Relaxed crystal structures

Ce2SnO2 (I4/mmm), relaxed in r2SCAN:
{"group": "I4/mmm", "cell": {"a": 3.964, "c": 13.681}, "sites": [["Ce", "4e", 0, 0, 0.3387], ["Sn", "2a", 0, 0, 0], ["O", "4d", 0, 0.5, 0.25]]}

La2CuSnO6 (P21/m), relaxed in r2SCAN:
{"group": "P2_1/m", "cell": {"a": 7.792, "b": 7.794, "c": 8.599, "beta": 91.35}, "sites": [["La", "2e", 0.21, 0.25, 0.2434], ["La", "2e", 0.229, 0.25, 0.8041], ["La", "2e", 0.7184, 0.25, 0.7885], ["La", "2e", 0.7205, 0.25, 0.2268], ["Cu", "2a", 0, 0, 0], ["Cu", "2b", 0.5, 0, 0], ["Sn", "2c", 0, 0, 0.5], ["Sn", "2d", 0.5, 0, 0.5], ["O", "2e", 0.0753, 0.25, 0.5423], ["O", "2e", 0.4766, 0.25, 0.4164], ["O", "2e", 0.5288, 0.25, 0.0101], ["O", "2e", 0.9663, 0.25, 0.9731], ["O", "4f", 0.0509, 0.5524, 0.7285], ["O", "4f", 0.2485, 0.543, 0.4255], ["O", "4f", 0.2503, 0.0329, 0.0377], ["O", "4f", 0.4415, 0.0517, 0.725]]}

SrLa7Cu4Sn4O24 (Pm), relaxed in r2SCAN:
{"group": "Pm", "cell": {"a": 7.818, "b": 7.821, "c": 8.425, "beta": 91.08}, "sites": [["Sr", "1a", -0.0016, 0, 0.0006], ["La", "1a", 0.0039, 0, 0.4399], ["La", "1a", 0.49, 0, 0.4325], ["La", "1a", 0.5081, 0, 0.9926], ["La", "1b", 0.4468, 0.5, 0.02], ["La", "1b", 0.4472, 0.5, 0.4686], ["La", "1b", 0.9392, 0.5, 0.475], ["La", "1b", 0.9562, 0.5, 0.0337], ["Cu", "2c", 0.2242, 0.2493, 0.2311], ["Cu", "2c", 0.7245, 0.2497, 0.2322], ["Sn", "2c", 0.2224, 0.2489, 0.7341], ["Sn", "2c", 0.7246, 0.2497, 0.7344], ["O", "1a", 0.2069, 0, 0.2227], ["O", "1a", 0.258, 0, 0.8107], ["O", "1a", 0.6477, 0, 0.7], ["O", "1a", 0.7477, 0, 0.2631], ["O", "1b", 0.1934, 0.5, 0.6523], ["O", "1b", 0.2496, 0.5, 0.2509], ["O", "1b", 0.6975, 0.5, 0.2095], ["O", "1b", 0.803, 0.5, 0.7655], ["O", "2c", 0.1765, 0.3048, 0.9648], ["O", "2c", 0.2764, 0.2024, 0.5018], ["O", "2c", 0.4742, 0.2237, 0.1977], ["O", "2c", 0.4746, 0.3037, 0.7915], ["O", "2c", 0.6778, 0.2961, 0.4971], ["O", "2c", 0.761, 0.211, 0.9716], ["O", "2c", 0.9721, 0.2017, 0.6655], ["O", "2c", 0.9744, 0.2785, 0.2698]]}

Ce4Sn3O4 (Amm2), relaxed in r2SCAN:
{"group": "Amm2", "cell": {"a": 8.406, "b": 3.965, "c": 14.74}, "sites": [["Ce", "2a", 0, 0, 0], ["Ce", "2b", 0.5, 0, 0.0195], ["Ce", "4c", 0.2374, 0, 0.6669], ["Sn", "2a", 0, 0, 0.2984], ["Sn", "4c", 0.3193, 0, 0.3616], ["O", "2a", 0, 0, 0.5808], ["O", "2b", 0.5, 0, 0.605], ["O", "4c", 0.2476, 0, 0.0862]]}
